Relaxed crystal structures

Sn2Si (P-3m1), relaxed in r2SCAN:
{"group": "P-3m1", "cell": {"a": 4.373, "c": 10.852}, "sites": [["Sn", "2c", 0, 0, 0.1294], ["Sn", "2d", "1/3", "2/3", 0.2317], ["Si", "2d", "1/3", "2/3", 0.4715]]}

Sn2Si (Imm2), relaxed in r2SCAN:
{"group": "Imm2", "cell": {"a": 4.371, "b": 13.127, "c": 6.204}, "sites": [["Sn", "2a", 0, 0, 0], ["Sn", "2b", 0, 0.5, 0.2203], ["Sn", "4d", 0, 0.1765, 0.2621], ["Si", "4d", 0, 0.3313, 0.9984]]}

Sn2Si (P21/c), relaxed in r2SCAN:
{"group": "P2_1/c", "cell": {"a": 36.678, "b": 7.794, "c": 7.658, "beta": 92.99}, "sites": [["Si", "4e", 0.0118, 0.2549, 0.1279], ["Si", "4e", 0.0255, 0.7519, 0.1313], ["Si", "4e", 0.0539, 0.026, 0.1376], ["Si", "4e", 0.0557, 0.0185, 0.6396], ["Si", "4e", 0.0893, 0.0957, 0.8988], ["Si", "4e", 0.0891, 0.0937, 0.3958], ["Sn", "4e", 0.1492, 0.9221, 0.9756], ["Sn", "4e", 0.1491, 0.9211, 0.3488], ["Sn", "4e", 0.2132, 0.4196, 0.9926], ["Sn", "4e", 0.2132, 0.4191, 0.3638], ["Sn", "4e", 0.2769, 0.9191, 0.0083], ["Sn", "4e", 0.2769, 0.9189, 0.3801], ["Sn", "4e", 0.3406, 0.4191, 0.0241], ["Sn", "4e", 0.3406, 0.419, 0.3961], ["Sn", "4e", 0.4044, 0.9191, 0.0401], ["Sn", "4e", 0.4044, 0.919, 0.412], ["Sn", "4e", 0.4681, 0.4191, 0.056], ["Sn", "4e", 0.4681, 0.4191, 0.428]]}

Sn2Si (P-1), relaxed in r2SCAN:
{"group": "P-1", "cell": {"a": 6.705, "b": 6.263, "c": 51.747, "alpha": 88.28, "beta": 91.84, "gamma": 89.56}, "sites": [["Si", "2i", 0.92, 0.0581, 0.0184], ["Si", "2i", 0.9211, 0.4337, 0.0186], ["Si", "2i", 0.5882, 0.557, 0.0186], ["Si", "2i", 0.5892, 0.9327, 0.0184], ["Si", "2i", 0.43, 0.047, 0.0554], ["Si", "2i", 0.4299, 0.4245, 0.0558], ["Si", "2i", 0.0978, 0.5476, 0.0558], ["Si", "2i", 0.0975, 0.9253, 0.0554], ["Si", "2i", 0.9454, 0.0357, 0.0932], ["Si", "2i", 0.9412, 0.4249, 0.0936], ["Si", "2i", 0.6054, 0.5283, 0.0937], ["Si", "2i", 0.601, 0.9177, 0.0932], ["Sn", "2i", 0.0432, 0.7237, 0.1281], ["Sn", "2i", 0.5212, 0.2122, 0.1282], ["Sn", "2i", 0.7909, 0.9598, 0.1617], ["Sn", "2i", 0.2909, 0.4598, 0.1621], ["Sn", "2i", 0.0461, 0.2011, 0.1941], ["Sn", "2i", 0.5518, 0.7023, 0.1941], ["Sn", "2i", 0.3068, 0.9436, 0.2262], ["Sn", "2i", 0.807, 0.4435, 0.2266], ["Sn", "2i", 0.0651, 0.6868, 0.2585], ["Sn", "2i", 0.5648, 0.1842, 0.2585], ["Sn", "2i", 0.823, 0.9274, 0.2909], ["Sn", "2i", 0.323, 0.4275, 0.2907], ["Sn", "2i", 0.0811, 0.17, 0.3228], ["Sn", "2i", 0.5809, 0.6689, 0.3228], ["Sn", "2i", 0.339, 0.9113, 0.3551], ["Sn", "2i", 0.839, 0.4113, 0.3552], ["Sn", "2i", 0.097, 0.6535, 0.3872], ["Sn", "2i", 0.597, 0.153, 0.3872], ["Sn", "2i", 0.855, 0.8951, 0.4196], ["Sn", "2i", 0.355, 0.3952, 0.4196], ["Sn", "2i", 0.113, 0.1372, 0.4516], ["Sn", "2i", 0.613, 0.637, 0.4516], ["Sn", "2i", 0.371, 0.8791, 0.484], ["Sn", "2i", 0.871, 0.379, 0.484]]}

Sn2Si (P-3), relaxed in r2SCAN:
{"group": "P-3", "cell": {"a": 7.852, "c": 40.209}, "sites": [["Si", "2d", "1/3", "2/3", 0.0112], ["Si", "6g", 0.8408, 0.6634, 0.0087], ["Si", "2d", "1/3", "2/3", 0.07], ["Si", "6g", 0.8421, 0.6632, 0.0676], ["Si", "2c", 0, 0, 0.083], ["Si", "6g", 0.4857, 0.0004, 0.0883], ["Sn", "6g", 0.3688, -0.0003, 0.151], ["Sn", "2c", 0, 0, 0.148], ["Sn", "2d", "1/3", "2/3", 0.1832], ["Sn", "2d", "2/3", "1/3", 0.183], ["Sn", "2c", 0, 0, 0.2359], ["Sn", "2d", "1/3", "2/3", 0.2531], ["Sn", "2d", "2/3", "1/3", 0.2529], ["Sn", "6g", 0.6889, 0.0002, 0.273], ["Sn", "6g", 0.67, 0, 0.3436], ["Sn", "6g", 0.3356, 0, 0.369], ["Sn", "6g", 0.334, 0, 0.4395], ["Sn", "2c", 0, 0, 0.4646], ["Sn", "2d", "1/3", "2/3", 0.4648], ["Sn", "2d", "2/3", "1/3", 0.4648]]}

Sn24Si11P (P-3), no spin, relaxed in r2SCAN:
{"group": "P-3", "cell": {"a": 7.842, "c": 40.053}, "sites": [["Si", "2d", "1/3", "2/3", 0.0099], ["Si", "6g", 0.8427, 0.666, 0.0091], ["Si", "2d", "1/3", "2/3", 0.069], ["Si", "6g", 0.8414, 0.6655, 0.0679], ["P", "2c", 0, 0, 0.0844], ["Si", "6g", 0.4854, -0.0031, 0.0889], ["Sn", "6g", 0.3686, -0.0018, 0.1514], ["Sn", "2c", 0, 0, 0.153], ["Sn", "2d", "1/3", "2/3", 0.184], ["Sn", "2d", "2/3", "1/3", 0.1832], ["Sn", "2c", 0, 0, 0.2356], ["Sn", "2d", "1/3", "2/3", 0.254], ["Sn", "2d", "2/3", "1/3", 0.2533], ["Sn", "6g", 0.6892, 0.0007, 0.2725], ["Sn", "6g", 0.6712, 0.0003, 0.3433], ["Sn", "6g", 0.3361, -0.0002, 0.3687], ["Sn", "6g", 0.3342, -0.0001, 0.4394], ["Sn", "2c", 0, 0, 0.4645], ["Sn", "2d", "1/3", "2/3", 0.4648], ["Sn", "2d", "2/3", "1/3", 0.4647]]}

Sn2Si (P21/m), relaxed in r2SCAN:
{"group": "P2_1/m", "cell": {"a": 7.852, "b": 7.856, "c": 35.55, "beta": 93.2}, "sites": [["Si", "4f", 0.132, -0.0006, 0.0176], ["Si", "4f", 0.6275, 0.0006, 0.0201], ["Si", "2e", 0.1452, 0.25, 0.0548], ["Si", "2e", 0.1377, 0.75, 0.055], ["Si", "2e", 0.64, 0.25, 0.0585], ["Si", "2e", 0.6355, 0.75, 0.0583], ["Si", "2e", 0.9079, 0.25, 0.0926], ["Si", "2e", 0.9, 0.75, 0.0939], ["Si", "2e", 0.3975, 0.25, 0.095], ["Si", "2e", 0.3899, 0.75, 0.0937], ["Sn", "4f", 0.9766, 0.0012, 0.1371], ["Sn", "4f", 0.34, 0.5012, 0.1378], ["Sn", "4f", 0.8422, 0.0673, 0.2077], ["Sn", "4f", 0.5104, 0.5673, 0.2082], ["Sn", "4f", 0.3592, 0.0667, 0.2723], ["Sn", "4f", 0.0253, 0.5666, 0.2719], ["Sn", "4f", 0.8766, 0.0657, 0.3369], ["Sn", "4f", 0.5411, 0.5658, 0.3371], ["Sn", "4f", 0.3932, 0.0657, 0.4023], ["Sn", "4f", 0.0573, 0.5657, 0.4021], ["Sn", "4f", 0.9097, 0.0657, 0.4674], ["Sn", "4f", 0.5739, 0.5657, 0.4674]]}

Sn2Si (C2/c), relaxed in r2SCAN:
{"group": "C2/c", "cell": {"a": 73.797, "b": 7.744, "c": 7.666, "beta": 92.99}, "sites": [["Si", "8f", 0.0087, 0.5051, 0.1293], ["Si", "8f", 0.0099, 0.0015, 0.13], ["Si", "8f", 0.0274, 0.2651, 0.1396], ["Si", "8f", 0.0283, 0.2581, 0.6386], ["Si", "8f", 0.0448, 0.3398, 0.8991], ["Si", "8f", 0.045, 0.3396, 0.3961], ["Sn", "8f", 0.0751, 0.1728, 0.9757], ["Sn", "8f", 0.0752, 0.1726, 0.3487], ["Sn", "8f", 0.1072, 0.67, 0.993], ["Sn", "8f", 0.1071, 0.6699, 0.3636], ["Sn", "8f", 0.1388, 0.1696, 0.0085], ["Sn", "8f", 0.1389, 0.1695, 0.3798], ["Sn", "8f", 0.1706, 0.6696, 0.0245], ["Sn", "8f", 0.1706, 0.6696, 0.3958], ["Sn", "8f", 0.2024, 0.1696, 0.0404], ["Sn", "8f", 0.2024, 0.1696, 0.4118], ["Sn", "8f", 0.2341, 0.6696, 0.0563], ["Sn", "8f", 0.2341, 0.6696, 0.4277]]}

Sn2Si (P63/mcm), relaxed in r2SCAN:
{"group": "P6_3/mcm", "cell": {"a": 7.572, "c": 14.258}, "sites": [["Sn", "4e", 0, 0, 0.0981], ["Sn", "12k", 0.3606, 0, 0.1499], ["Si", "8h", "1/3", "2/3", 0.0826]]}
